Relaxed structures from a DFT study of an adlayer of atomic Br on Mo(321)

They can include metastable forms and reference structures, such as a clean host or a free molecule. Learned potentials proposed many of the starting structures, and made any amorphous part.

A slab (BrMo66), relaxed in rev-vdW-DF2 with the first 30 atoms held:
67
Lattice="9.9571 0 0 -1.9914 11.1768 0 0 0 25" pbc="T T F"
Mo 0 0 6
Mo 7.966 1.863 6
Mo 5.974 3.726 6
Mo 3.983 5.588 6
Mo 1.991 7.451 6
Mo 0 9.314 6
Mo 2.987 0.532 6.841
Mo 0.996 2.395 6.841
Mo 8.961 4.258 6.841
Mo 6.97 6.121 6.841
Mo 4.978 7.983 6.841
Mo 2.987 9.846 6.841
Mo 5.974 1.065 7.683
Mo 3.983 2.927 7.683
Mo 1.991 4.79 7.683
Mo 0 6.653 7.683
Mo 7.966 8.516 7.683
Mo 5.974 10.379 7.683
Mo 8.961 1.597 8.525
Mo 6.97 3.46 8.525
Mo 4.978 5.322 8.525
Mo 2.987 7.185 8.525
Mo 0.996 9.048 8.525
Mo -0.996 10.911 8.525
Mo 3.983 0.266 9.366
Mo 1.991 2.129 9.366
Mo 0 3.992 9.366
Mo 7.966 5.854 9.366
Mo 5.974 7.717 9.366
Mo 3.983 9.58 9.366
Mo 6.993 0.793 10.218
Mo 5.003 2.653 10.222
Mo 3.007 4.515 10.224
Mo 1.02 6.373 10.218
Mo -0.973 8.245 10.211
Mo 6.991 10.105 10.215
Mo 0.042 1.308 11.073
Mo 8.002 3.162 11.065
Mo 6.015 5.028 11.074
Mo 4.023 6.89 11.071
Mo 2.032 8.753 11.067
Mo 0.042 10.624 11.064
Mo 3.03 1.849 11.905
Mo 1.026 3.709 11.922
Mo -0.973 5.572 11.898
Mo 7.009 7.436 11.899
Mo 5.016 9.293 11.899
Mo 3.029 11.153 11.906
Mo 8 0.525 12.771
Mo 6 2.379 12.774
Mo 4.021 4.242 12.78
Mo 2.005 6.089 12.788
Mo 0.038 7.968 12.759
Mo 7.992 9.829 12.771
Mo 0.99 1.039 13.47
Mo 8.944 2.934 13.503
Mo 6.951 4.827 13.47
Mo 4.944 6.685 13.486
Mo 2.958 8.525 13.478
Mo 0.976 10.397 13.481
Mo 3.966 1.579 14.229
Mo 1.992 3.38 14.241
Mo 7.953 7.174 14.226
Mo 5.945 9.024 14.218
Mo 3.977 10.88 14.216
Mo -0.064 5.409 14.253
Br 0.057 3.54 16.11

A slab (BrMo66), relaxed in rev-vdW-DF2 with the first 30 atoms held:
67
Lattice="9.9571 0 0 -1.9914 11.1768 0 0 0 25" pbc="T T F"
Mo 0 0 6
Mo 7.966 1.863 6
Mo 5.974 3.726 6
Mo 3.983 5.588 6
Mo 1.991 7.451 6
Mo 0 9.314 6
Mo 2.987 0.532 6.841
Mo 0.996 2.395 6.841
Mo 8.961 4.258 6.841
Mo 6.97 6.121 6.841
Mo 4.978 7.983 6.841
Mo 2.987 9.846 6.841
Mo 5.974 1.065 7.683
Mo 3.983 2.927 7.683
Mo 1.991 4.79 7.683
Mo 0 6.653 7.683
Mo 7.966 8.516 7.683
Mo 5.974 10.379 7.683
Mo 8.961 1.597 8.525
Mo 6.97 3.46 8.525
Mo 4.978 5.322 8.525
Mo 2.987 7.185 8.525
Mo 0.996 9.048 8.525
Mo -0.996 10.911 8.525
Mo 3.983 0.266 9.366
Mo 1.991 2.129 9.366
Mo 0 3.992 9.366
Mo 7.966 5.854 9.366
Mo 5.974 7.717 9.366
Mo 3.983 9.58 9.366
Mo 6.993 0.794 10.217
Mo 5.003 2.655 10.219
Mo 3.004 4.514 10.222
Mo 1.014 6.378 10.217
Mo -0.975 8.25 10.212
Mo 6.992 10.108 10.218
Mo 0.045 1.308 11.072
Mo 8.008 3.172 11.072
Mo 6.008 5.028 11.067
Mo 4.022 6.889 11.07
Mo 2.03 8.753 11.067
Mo 0.04 10.619 11.069
Mo 3.025 1.846 11.904
Mo 1.021 3.721 11.925
Mo -0.988 5.591 11.86
Mo 7.007 7.437 11.901
Mo 5.015 9.293 11.902
Mo 3.025 11.156 11.906
Mo 7.993 0.519 12.767
Mo 5.997 2.378 12.777
Mo 3.996 4.232 12.786
Mo 1.992 6.098 12.77
Mo 0.024 7.95 12.767
Mo 7.987 9.828 12.773
Mo 0.976 1.093 13.48
Mo 8.944 2.973 13.461
Mo 6.963 4.823 13.466
Mo 4.944 6.684 13.476
Mo 2.957 8.526 13.473
Mo 0.968 10.399 13.477
Mo 3.968 1.568 14.236
Mo 7.978 7.142 14.228
Mo 5.946 9.027 14.218
Mo 3.969 10.877 14.218
Mo 2.011 3.391 14.284
Mo -0.028 5.353 14.306
Br 1.137 4.519 16.469

A slab (BrMo66), relaxed in rev-vdW-DF2 with the first 30 atoms held:
67
Lattice="9.9571 0 0 -1.9914 11.1768 0 0 0 25" pbc="T T F"
Mo 0 0 6
Mo 7.966 1.863 6
Mo 5.974 3.726 6
Mo 3.983 5.588 6
Mo 1.991 7.451 6
Mo 0 9.314 6
Mo 2.987 0.532 6.841
Mo 0.996 2.395 6.841
Mo 8.961 4.258 6.841
Mo 6.97 6.121 6.841
Mo 4.978 7.983 6.841
Mo 2.987 9.846 6.841
Mo 5.974 1.065 7.683
Mo 3.983 2.927 7.683
Mo 1.991 4.79 7.683
Mo 0 6.653 7.683
Mo 7.966 8.516 7.683
Mo 5.974 10.379 7.683
Mo 8.961 1.597 8.525
Mo 6.97 3.46 8.525
Mo 4.978 5.322 8.525
Mo 2.987 7.185 8.525
Mo 0.996 9.048 8.525
Mo -0.996 10.911 8.525
Mo 3.983 0.266 9.366
Mo 1.991 2.129 9.366
Mo 0 3.992 9.366
Mo 7.966 5.854 9.366
Mo 5.974 7.717 9.366
Mo 3.983 9.58 9.366
Mo 6.992 0.793 10.224
Mo 4.999 2.652 10.215
Mo 3.012 4.514 10.219
Mo 1.019 6.375 10.216
Mo -0.971 8.242 10.215
Mo 6.992 10.103 10.213
Mo 7.994 3.173 11.05
Mo 0.04 1.302 11.081
Mo 6.021 5.025 11.073
Mo 4.023 6.895 11.068
Mo 2.031 8.753 11.067
Mo 0.034 10.63 11.073
Mo 3.02 1.849 11.921
Mo 1.032 3.697 11.903
Mo -0.953 5.568 11.91
Mo 7.012 7.429 11.903
Mo 5.018 9.289 11.902
Mo 3.02 11.15 11.9
Mo 7.983 0.517 12.749
Mo 5.997 2.378 12.774
Mo 4.038 4.265 12.768
Mo 2.024 6.086 12.779
Mo 0.039 7.967 12.767
Mo 7.995 9.836 12.774
Mo 0.986 1.018 13.538
Mo 8.925 2.967 13.481
Mo 6.961 4.811 13.488
Mo 4.953 6.686 13.487
Mo 2.964 8.523 13.483
Mo 0.976 10.408 13.485
Mo 3.997 1.584 14.227
Mo 1.979 3.438 14.208
Mo -0.029 5.385 14.243
Mo 7.947 7.166 14.225
Mo 5.953 9.022 14.223
Mo 3.965 10.876 14.211
Br 0.177 2.183 15.832

A slab (BrMo66), relaxed in rev-vdW-DF2 with the first 30 atoms held:
67
Lattice="9.9571 0 0 -1.9914 11.1768 0 0 0 25" pbc="T T F"
Mo 0 0 6
Mo 7.966 1.863 6
Mo 5.974 3.726 6
Mo 3.983 5.588 6
Mo 1.991 7.451 6
Mo 0 9.314 6
Mo 2.987 0.532 6.841
Mo 0.996 2.395 6.841
Mo 8.961 4.258 6.841
Mo 6.97 6.121 6.841
Mo 4.978 7.983 6.841
Mo 2.987 9.846 6.841
Mo 5.974 1.065 7.683
Mo 3.983 2.927 7.683
Mo 1.991 4.79 7.683
Mo 0 6.653 7.683
Mo 7.966 8.516 7.683
Mo 5.974 10.379 7.683
Mo 8.961 1.597 8.525
Mo 6.97 3.46 8.525
Mo 4.978 5.322 8.525
Mo 2.987 7.185 8.525
Mo 0.996 9.048 8.525
Mo -0.996 10.911 8.525
Mo 3.983 0.266 9.366
Mo 1.991 2.129 9.366
Mo 0 3.992 9.366
Mo 7.966 5.854 9.366
Mo 5.974 7.717 9.366
Mo 3.983 9.58 9.366
Mo 6.995 0.789 10.21
Mo 4.997 2.653 10.211
Mo 3.008 4.519 10.214
Mo 1.012 6.385 10.219
Mo -0.975 8.237 10.217
Mo 6.996 10.103 10.221
Mo 0.042 1.302 11.065
Mo 8.003 3.167 11.062
Mo 6.011 5.032 11.065
Mo 4.02 6.901 11.069
Mo 2.03 8.756 11.085
Mo 0.045 10.614 11.08
Mo 3.027 1.847 11.894
Mo 1.034 3.694 11.897
Mo -0.957 5.566 11.911
Mo 7.007 7.427 11.908
Mo 5.025 9.296 11.899
Mo 3.029 11.142 11.917
Mo 7.991 0.518 12.782
Mo 6.008 2.375 12.753
Mo 4.017 4.245 12.774
Mo 2.022 6.063 12.757
Mo 0.023 7.953 12.784
Mo 7.985 9.834 12.759
Mo 0.966 1.081 13.489
Mo 8.935 2.959 13.477
Mo 6.937 4.806 13.483
Mo 4.946 6.68 13.48
Mo 2.972 8.478 13.517
Mo 0.979 10.496 13.536
Mo 3.978 1.602 14.223
Mo 1.973 3.42 14.221
Mo -0.027 5.257 14.224
Mo 7.91 7.13 14.229
Mo 5.961 9.044 14.221
Mo 3.995 10.901 14.22
Br 1.006 8.612 15.358

A slab (Br3Mo66), relaxed in rev-vdW-DF2 with the first 30 atoms held:
69
Lattice="9.9571 0 0 -1.9914 11.1768 0 0 0 25" pbc="T T F"
Mo 0 0 6
Mo 7.966 1.863 6
Mo 5.974 3.726 6
Mo 3.983 5.588 6
Mo 1.991 7.451 6
Mo 0 9.314 6
Mo 2.987 0.532 6.841
Mo 0.996 2.395 6.841
Mo 8.961 4.258 6.841
Mo 6.97 6.121 6.841
Mo 4.978 7.983 6.841
Mo 2.987 9.846 6.841
Mo 5.974 1.065 7.683
Mo 3.983 2.927 7.683
Mo 1.991 4.79 7.683
Mo 0 6.653 7.683
Mo 7.966 8.516 7.683
Mo 5.974 10.379 7.683
Mo 8.961 1.597 8.525
Mo 6.97 3.46 8.525
Mo 4.978 5.322 8.525
Mo 2.987 7.185 8.525
Mo 0.996 9.048 8.525
Mo -0.996 10.911 8.525
Mo 3.983 0.266 9.366
Mo 1.991 2.129 9.366
Mo 0 3.992 9.366
Mo 7.966 5.854 9.366
Mo 5.974 7.717 9.366
Mo 3.983 9.58 9.366
Mo 6.992 0.8 10.22
Mo 4.996 2.667 10.22
Mo 3.009 4.525 10.22
Mo 1.013 6.393 10.22
Mo -0.974 8.251 10.22
Mo 6.987 10.118 10.22
Mo 0.045 1.309 11.07
Mo 8.004 3.171 11.065
Mo 6.019 5.035 11.069
Mo 4.021 6.897 11.065
Mo 2.036 8.761 11.069
Mo 0.039 10.623 11.065
Mo 4.986 0.009 11.853
Mo 3.005 1.87 11.921
Mo 1.002 3.734 11.853
Mo -0.977 5.596 11.92
Mo 6.977 7.46 11.853
Mo 4.997 9.321 11.921
Mo 7.955 0.51 12.768
Mo 5.98 2.352 12.774
Mo 3.972 4.235 12.768
Mo 1.997 6.077 12.774
Mo -0.011 7.961 12.768
Mo 7.971 9.803 12.774
Mo 0.974 1.115 13.454
Mo 8.968 2.961 13.451
Mo 6.949 4.84 13.454
Mo 4.985 6.686 13.451
Mo 2.966 8.566 13.454
Mo 1.002 10.412 13.451
Mo 4.044 1.502 14.297
Mo 1.958 3.49 14.328
Mo 0.061 5.227 14.297
Mo 7.932 7.217 14.327
Mo 6.035 8.953 14.296
Mo 3.95 10.943 14.328
Br 3.173 2.669 16.462
Br -0.81 6.395 16.462
Br 5.162 10.117 16.462

A slab (Br3Mo66), relaxed in rev-vdW-DF2 with the first 30 atoms held:
69
Lattice="9.9571 0 0 -1.9914 11.1768 0 0 0 25" pbc="T T F"
Mo 0 0 6
Mo 7.966 1.863 6
Mo 5.974 3.726 6
Mo 3.983 5.588 6
Mo 1.991 7.451 6
Mo 0 9.314 6
Mo 2.987 0.532 6.841
Mo 0.996 2.395 6.841
Mo 8.961 4.258 6.841
Mo 6.97 6.121 6.841
Mo 4.978 7.983 6.841
Mo 2.987 9.846 6.841
Mo 5.974 1.065 7.683
Mo 3.983 2.927 7.683
Mo 1.991 4.79 7.683
Mo 0 6.653 7.683
Mo 7.966 8.516 7.683
Mo 5.974 10.379 7.683
Mo 8.961 1.597 8.525
Mo 6.97 3.46 8.525
Mo 4.978 5.322 8.525
Mo 2.987 7.185 8.525
Mo 0.996 9.048 8.525
Mo -0.996 10.911 8.525
Mo 3.983 0.266 9.366
Mo 1.991 2.129 9.366
Mo 0 3.992 9.366
Mo 7.966 5.854 9.366
Mo 5.974 7.717 9.366
Mo 3.983 9.58 9.366
Mo 6.987 0.796 10.218
Mo 4.997 2.657 10.218
Mo 3.006 4.529 10.223
Mo 1.021 6.381 10.223
Mo -0.973 8.251 10.221
Mo 6.994 10.105 10.218
Mo 0.036 1.307 11.066
Mo 8.004 3.168 11.055
Mo 6.016 5.033 11.072
Mo 4.021 6.89 11.066
Mo 2.038 8.759 11.072
Mo 0.045 10.63 11.066
Mo 5.004 0.003 11.919
Mo 2.997 1.871 11.851
Mo 1.021 3.716 11.918
Mo -0.972 5.58 11.892
Mo 6.996 7.444 11.916
Mo 5 9.303 11.889
Mo 7.99 0.514 12.766
Mo 5.972 2.373 12.763
Mo 4.017 4.228 12.77
Mo 1.994 6.088 12.789
Mo 0.045 7.971 12.757
Mo 7.971 9.809 12.785
Mo 1.007 1.04 13.449
Mo 6.967 4.769 13.449
Mo 8.944 2.935 13.5
Mo 4.959 6.662 13.5
Mo 2.976 8.55 13.462
Mo 0.984 10.422 13.466
Mo 2.027 3.35 14.249
Mo 3.936 1.635 14.319
Mo -0.076 5.418 14.268
Mo 7.987 7.112 14.25
Mo 5.9 9.126 14.268
Mo 4.025 10.861 14.288
Br 0.062 3.532 16.101
Br 6.071 7.272 16.129
Br 5.158 0.839 16.468

A slab (Br3Mo66), relaxed in rev-vdW-DF2 with the first 30 atoms held:
69
Lattice="9.9571 0 0 -1.9914 11.1768 0 0 0 25" pbc="T T F"
Mo 0 0 6
Mo 7.966 1.863 6
Mo 5.974 3.726 6
Mo 3.983 5.588 6
Mo 1.991 7.451 6
Mo 0 9.314 6
Mo 2.987 0.532 6.841
Mo 0.996 2.395 6.841
Mo 8.961 4.258 6.841
Mo 6.97 6.121 6.841
Mo 4.978 7.983 6.841
Mo 2.987 9.846 6.841
Mo 5.974 1.065 7.683
Mo 3.983 2.927 7.683
Mo 1.991 4.79 7.683
Mo 0 6.653 7.683
Mo 7.966 8.516 7.683
Mo 5.974 10.379 7.683
Mo 8.961 1.597 8.525
Mo 6.97 3.46 8.525
Mo 4.978 5.322 8.525
Mo 2.987 7.185 8.525
Mo 0.996 9.048 8.525
Mo -0.996 10.911 8.525
Mo 3.983 0.266 9.366
Mo 1.991 2.129 9.366
Mo 0 3.992 9.366
Mo 7.966 5.854 9.366
Mo 5.974 7.717 9.366
Mo 3.983 9.58 9.366
Mo 6.992 0.797 10.221
Mo 5.002 2.652 10.22
Mo 3.01 4.523 10.221
Mo 1.02 6.378 10.22
Mo -0.973 8.249 10.221
Mo 6.994 10.104 10.219
Mo 0.045 1.307 11.074
Mo 8.004 3.169 11.056
Mo 6.019 5.033 11.074
Mo 4.021 6.895 11.056
Mo 2.036 8.758 11.074
Mo 0.039 10.62 11.056
Mo 3.014 1.852 11.891
Mo 1.025 3.714 11.915
Mo -0.969 5.577 11.891
Mo 7 7.44 11.915
Mo 5.005 9.303 11.891
Mo 3.017 11.165 11.915
Mo 8.018 0.527 12.758
Mo 5.984 2.361 12.784
Mo 4.035 4.252 12.758
Mo 2.001 6.086 12.784
Mo 0.052 7.978 12.758
Mo 7.975 9.812 12.784
Mo 0.997 1.036 13.455
Mo 8.951 2.936 13.511
Mo 6.971 4.762 13.455
Mo 4.968 6.662 13.511
Mo 2.988 8.488 13.455
Mo 0.985 10.387 13.511
Mo 2.018 3.393 14.244
Mo 7.993 7.119 14.244
Mo 4.01 10.844 14.244
Mo 3.905 1.695 14.265
Mo -0.078 5.421 14.265
Mo 5.896 9.146 14.265
Br 0.063 3.528 16.101
Br 6.039 7.255 16.102
Br 2.055 10.98 16.102

A slab (Br5Mo66), relaxed in rev-vdW-DF2 with the first 30 atoms held:
71
Lattice="9.9571 0 0 -1.9914 11.1768 0 0 0 25" pbc="T T F"
Mo 0 0 6
Mo 7.966 1.863 6
Mo 5.974 3.726 6
Mo 3.983 5.588 6
Mo 1.991 7.451 6
Mo 0 9.314 6
Mo 2.987 0.532 6.841
Mo 0.996 2.395 6.841
Mo 8.961 4.258 6.841
Mo 6.97 6.121 6.841
Mo 4.978 7.983 6.841
Mo 2.987 9.846 6.841
Mo 5.974 1.065 7.683
Mo 3.983 2.927 7.683
Mo 1.991 4.79 7.683
Mo 0 6.653 7.683
Mo 7.966 8.516 7.683
Mo 5.974 10.379 7.683
Mo 8.961 1.597 8.525
Mo 6.97 3.46 8.525
Mo 4.978 5.322 8.525
Mo 2.987 7.185 8.525
Mo 0.996 9.048 8.525
Mo -0.996 10.911 8.525
Mo 3.983 0.266 9.366
Mo 1.991 2.129 9.366
Mo 0 3.992 9.366
Mo 7.966 5.854 9.366
Mo 5.974 7.717 9.366
Mo 3.983 9.58 9.366
Mo 6.989 0.804 10.229
Mo 5.002 2.662 10.217
Mo 3.005 4.524 10.218
Mo 1.015 6.398 10.21
Mo -0.983 8.258 10.217
Mo 6.987 10.117 10.218
Mo 0.045 1.314 11.072
Mo 8.005 3.174 11.08
Mo 6.021 5.031 11.067
Mo 4.021 6.898 11.054
Mo 2.032 8.77 11.062
Mo 0.033 10.629 11.077
Mo 4.996 0.005 11.847
Mo 1.018 3.739 11.833
Mo 6.979 7.463 11.843
Mo 3.017 1.854 11.927
Mo -0.972 5.574 11.916
Mo 4.999 9.308 11.91
Mo 7.95 0.468 12.742
Mo 3.97 4.231 12.737
Mo 0.002 7.912 12.738
Mo 5.978 2.335 12.797
Mo 2.01 6.078 12.772
Mo 7.971 9.782 12.784
Mo 2.967 8.574 13.45
Mo 0.97 1.208 13.5
Mo 8.989 2.91 13.497
Mo 6.956 4.94 13.499
Mo 4.98 6.677 13.458
Mo 1.007 10.353 13.49
Mo 4.035 1.483 14.293
Mo 1.99 3.515 14.335
Mo 0.096 5.244 14.282
Mo 7.927 7.182 14.343
Mo 5.994 8.913 14.304
Mo 3.932 10.902 14.324
Br 7.049 3.067 15.334
Br -0.933 10.515 15.336
Br 3.215 2.712 16.462
Br -0.77 6.409 16.462
Br 5.17 10.126 16.466

A slab (Br5Mo66), relaxed in rev-vdW-DF2 with the first 30 atoms held:
71
Lattice="9.9571 0 0 -1.9914 11.1768 0 0 0 25" pbc="T T F"
Mo 0 0 6
Mo 7.966 1.863 6
Mo 5.974 3.726 6
Mo 3.983 5.588 6
Mo 1.991 7.451 6
Mo 0 9.314 6
Mo 2.987 0.532 6.841
Mo 0.996 2.395 6.841
Mo 8.961 4.258 6.841
Mo 6.97 6.121 6.841
Mo 4.978 7.983 6.841
Mo 2.987 9.846 6.841
Mo 5.974 1.065 7.683
Mo 3.983 2.927 7.683
Mo 1.991 4.79 7.683
Mo 0 6.653 7.683
Mo 7.966 8.516 7.683
Mo 5.974 10.379 7.683
Mo 8.961 1.597 8.525
Mo 6.97 3.46 8.525
Mo 4.978 5.322 8.525
Mo 2.987 7.185 8.525
Mo 0.996 9.048 8.525
Mo -0.996 10.911 8.525
Mo 3.983 0.266 9.366
Mo 1.991 2.129 9.366
Mo 0 3.992 9.366
Mo 7.966 5.854 9.366
Mo 5.974 7.717 9.366
Mo 3.983 9.58 9.366
Mo 6.983 0.806 10.217
Mo 4.995 2.667 10.218
Mo 3.006 4.529 10.229
Mo 1.019 6.387 10.217
Mo -0.977 8.25 10.218
Mo 6.99 10.124 10.21
Mo 0.041 1.319 11.062
Mo 7.999 3.177 11.077
Mo 6.019 5.04 11.073
Mo 4.022 6.9 11.08
Mo 2.039 8.757 11.067
Mo 0.038 10.623 11.054
Mo 4.988 0.012 11.843
Mo 1.013 3.73 11.847
Mo 6.992 7.465 11.833
Mo 3.007 1.856 11.911
Mo -0.966 5.58 11.927
Mo 5.002 9.3 11.916
Mo 7.968 0.46 12.738
Mo 3.967 4.194 12.742
Mo -0.013 7.958 12.737
Mo 5.979 2.33 12.785
Mo 1.995 6.06 12.798
Mo 7.984 9.803 12.771
Mo 0.975 1.122 13.45
Mo 8.973 2.902 13.49
Mo 6.944 4.933 13.5
Mo 5.006 6.636 13.497
Mo 2.973 8.666 13.499
Mo 0.997 10.403 13.459
Mo 4.003 1.462 14.304
Mo 1.94 3.451 14.324
Mo 0.052 5.208 14.294
Mo 7.964 7.24 14.335
Mo 6.071 8.97 14.282
Mo 3.945 10.906 14.343
Br 7.032 3.063 15.335
Br 3.065 6.792 15.334
Br 3.174 2.67 16.467
Br -0.769 6.436 16.463
Br 5.204 10.133 16.462

A slab (Br5Mo66), relaxed in rev-vdW-DF2 with the first 30 atoms held:
71
Lattice="9.9571 0 0 -1.9914 11.1768 0 0 0 25" pbc="T T F"
Mo 0 0 6
Mo 7.966 1.863 6
Mo 5.974 3.726 6
Mo 3.983 5.588 6
Mo 1.991 7.451 6
Mo 0 9.314 6
Mo 2.987 0.532 6.841
Mo 0.996 2.395 6.841
Mo 8.961 4.258 6.841
Mo 6.97 6.121 6.841
Mo 4.978 7.983 6.841
Mo 2.987 9.846 6.841
Mo 5.974 1.065 7.683
Mo 3.983 2.927 7.683
Mo 1.991 4.79 7.683
Mo 0 6.653 7.683
Mo 7.966 8.516 7.683
Mo 5.974 10.379 7.683
Mo 8.961 1.597 8.525
Mo 6.97 3.46 8.525
Mo 4.978 5.322 8.525
Mo 2.987 7.185 8.525
Mo 0.996 9.048 8.525
Mo -0.996 10.911 8.525
Mo 3.983 0.266 9.366
Mo 1.991 2.129 9.366
Mo 0 3.992 9.366
Mo 7.966 5.854 9.366
Mo 5.974 7.717 9.366
Mo 3.983 9.58 9.366
Mo 6.991 0.805 10.229
Mo 4.998 2.658 10.223
Mo 3.012 4.521 10.223
Mo 1.018 6.392 10.206
Mo -0.982 8.251 10.215
Mo 6.983 10.123 10.211
Mo 0.024 10.633 11.034
Mo 0.047 1.317 11.068
Mo 8.006 3.176 11.084
Mo 6.021 5.03 11.071
Mo 4.019 6.91 11.067
Mo 2.033 8.763 11.064
Mo 1.02 3.733 11.841
Mo 6.969 7.462 11.834
Mo 3.015 1.859 11.923
Mo -0.969 5.579 11.919
Mo 4.991 9.317 11.925
Mo 2.999 11.171 11.873
Mo -0.016 7.953 12.715
Mo 7.987 0.487 12.758
Mo 5.984 2.33 12.795
Mo 3.979 4.237 12.751
Mo 2.005 6.083 12.77
Mo 7.976 9.804 12.759
Mo 0.986 1.115 13.455
Mo 8.985 2.914 13.489
Mo 6.964 4.939 13.502
Mo 4.992 6.685 13.465
Mo 2.974 8.511 13.504
Mo 0.987 10.421 13.463
Mo 4.005 1.524 14.316
Mo 1.963 3.509 14.319
Mo 0.094 5.252 14.283
Mo 7.955 7.223 14.329
Mo 6.074 8.972 14.292
Mo 3.899 10.894 14.317
Br 7.048 3.069 15.331
Br 1.952 9.46 15.793
Br -0.727 6.47 16.448
Br 5.511 10.332 16.388
Br 3.165 2.717 16.479

A slab (Br5Mo66), relaxed in rev-vdW-DF2 with the first 30 atoms held:
71
Lattice="9.9571 0 0 -1.9914 11.1768 0 0 0 25" pbc="T T F"
Mo 0 0 6
Mo 7.966 1.863 6
Mo 5.974 3.726 6
Mo 3.983 5.588 6
Mo 1.991 7.451 6
Mo 0 9.314 6
Mo 2.987 0.532 6.841
Mo 0.996 2.395 6.841
Mo 8.961 4.258 6.841
Mo 6.97 6.121 6.841
Mo 4.978 7.983 6.841
Mo 2.987 9.846 6.841
Mo 5.974 1.065 7.683
Mo 3.983 2.927 7.683
Mo 1.991 4.79 7.683
Mo 0 6.653 7.683
Mo 7.966 8.516 7.683
Mo 5.974 10.379 7.683
Mo 8.961 1.597 8.525
Mo 6.97 3.46 8.525
Mo 4.978 5.322 8.525
Mo 2.987 7.185 8.525
Mo 0.996 9.048 8.525
Mo -0.996 10.911 8.525
Mo 3.983 0.266 9.366
Mo 1.991 2.129 9.366
Mo 0 3.992 9.366
Mo 7.966 5.854 9.366
Mo 5.974 7.717 9.366
Mo 3.983 9.58 9.366
Mo 6.984 0.802 10.226
Mo 4.992 2.668 10.23
Mo 3.015 4.514 10.216
Mo 1.022 6.388 10.212
Mo -0.981 8.246 10.209
Mo 6.98 10.126 10.215
Mo 2.034 8.773 11.045
Mo 0.036 1.312 11.055
Mo 8.01 3.167 11.082
Mo 6.021 5.039 11.082
Mo 4.029 6.892 11.066
Mo 0.026 10.628 11.058
Mo 6.98 7.467 11.836
Mo 4.991 0.005 11.854
Mo 3.009 1.86 11.938
Mo 1.032 3.715 11.882
Mo -0.977 5.582 11.914
Mo 4.999 9.297 11.91
Mo 1.987 6.11 12.711
Mo -0.021 7.956 12.744
Mo 7.967 0.456 12.76
Mo 6.005 2.318 12.787
Mo 4.003 4.226 12.776
Mo 7.985 9.809 12.764
Mo 2.955 8.564 13.445
Mo 1.007 10.347 13.436
Mo 0.964 1.093 13.518
Mo 8.987 2.889 13.488
Mo 7.013 4.932 13.479
Mo 4.958 6.691 13.526
Mo 3.97 1.405 14.277
Mo 1.915 3.599 14.306
Mo 0.08 5.282 14.276
Mo 7.962 7.228 14.336
Mo 6.033 8.944 14.286
Mo 3.919 10.891 14.333
Br 7.058 3.026 15.312
Br 3.976 4.973 15.45
Br 1.99 1.621 16.093
Br -0.749 6.455 16.469
Br 5.153 10.075 16.468

A slab (Br6Mo66), relaxed in rev-vdW-DF2 with the first 30 atoms held:
72
Lattice="9.9571 0 0 -1.9914 11.1768 0 0 0 25" pbc="T T F"
Mo 0 0 6
Mo 7.966 1.863 6
Mo 5.974 3.726 6
Mo 3.983 5.588 6
Mo 1.991 7.451 6
Mo 0 9.314 6
Mo 2.987 0.532 6.841
Mo 0.996 2.395 6.841
Mo 8.961 4.258 6.841
Mo 6.97 6.121 6.841
Mo 4.978 7.983 6.841
Mo 2.987 9.846 6.841
Mo 5.974 1.065 7.683
Mo 3.983 2.927 7.683
Mo 1.991 4.79 7.683
Mo 0 6.653 7.683
Mo 7.966 8.516 7.683
Mo 5.974 10.379 7.683
Mo 8.961 1.597 8.525
Mo 6.97 3.46 8.525
Mo 4.978 5.322 8.525
Mo 2.987 7.185 8.525
Mo 0.996 9.048 8.525
Mo -0.996 10.911 8.525
Mo 3.983 0.266 9.366
Mo 1.991 2.129 9.366
Mo 0 3.992 9.366
Mo 7.966 5.854 9.366
Mo 5.974 7.717 9.366
Mo 3.983 9.58 9.366
Mo 6.985 0.805 10.221
Mo 5 2.666 10.215
Mo 3.002 4.531 10.221
Mo 1.017 6.392 10.215
Mo -0.981 8.257 10.221
Mo 6.991 10.117 10.215
Mo 0.044 1.314 11.066
Mo 8.002 3.176 11.073
Mo 6.019 5.039 11.066
Mo 4.019 6.902 11.073
Mo 2.036 8.765 11.066
Mo 0.036 10.627 11.073
Mo 5 0.01 11.834
Mo 1.017 3.735 11.834
Mo 6.991 7.461 11.834
Mo 3.015 1.845 11.915
Mo -0.968 5.571 11.915
Mo 5.006 9.296 11.915
Mo 7.953 0.464 12.725
Mo 3.97 4.19 12.725
Mo -0.013 7.916 12.725
Mo 5.984 2.333 12.79
Mo 2.001 6.059 12.79
Mo 7.976 9.785 12.79
Mo 0.975 1.212 13.497
Mo 8.979 2.904 13.497
Mo 6.95 4.938 13.497
Mo 4.997 6.629 13.497
Mo 2.967 8.663 13.497
Mo 1.014 10.355 13.497
Mo 4.039 1.485 14.286
Mo 1.967 3.468 14.336
Mo 0.056 5.21 14.286
Mo 7.941 7.193 14.336
Mo 6.03 8.936 14.286
Mo 3.958 10.919 14.336
Br 7.044 3.075 15.344
Br 3.061 6.801 15.344
Br -0.921 10.527 15.344
Br 3.202 2.688 16.466
Br -0.78 6.414 16.466
Br 5.194 10.139 16.466
